Relaxed crystal structures

CaYbS2 (P4/mmm), relaxed in r2SCAN:
{"group": "P4/mmm", "cell": {"a": 3.983, "c": 5.638}, "sites": [["Ca", "1a", 0, 0, 0], ["Yb", "1d", 0.5, 0.5, 0.5], ["S", "1b", 0, 0, 0.5], ["S", "1c", 0.5, 0.5, 0]]}

YbScS2 (R-3m), relaxed in r2SCAN:
{"group": "R-3m", "cell": {"a": 3.785, "c": 18.631}, "sites": [["Yb", "3a", 0, 0, 0], ["Sc", "3b", 0, 0, 0.5], ["S", "6c", 0, 0, 0.2456]]}

NaYbS2 (R-3m), relaxed in r2SCAN:
{"group": "R-3m", "cell": {"a": 3.944, "c": 19.599}, "sites": [["Na", "3a", 0, 0, 0], ["Yb", "3b", 0, 0, 0.5], ["S", "6c", 0, 0, 0.2415]]}

YbMgS2 (P4/mmm), relaxed in r2SCAN:
{"group": "P4/mmm", "cell": {"a": 3.83, "c": 5.459}, "sites": [["Mg", "1a", 0, 0, 0], ["Yb", "1d", 0.5, 0.5, 0.5], ["S", "1b", 0, 0, 0.5], ["S", "1c", 0.5, 0.5, 0]]}

CaEuS2 (P4/mmm), relaxed in r2SCAN:
{"group": "P4/mmm", "cell": {"a": 4.095, "c": 5.803}, "sites": [["Eu", "1a", 0, 0, 0], ["Ca", "1d", 0.5, 0.5, 0.5], ["S", "1b", 0, 0, 0.5], ["S", "1c", 0.5, 0.5, 0]]}
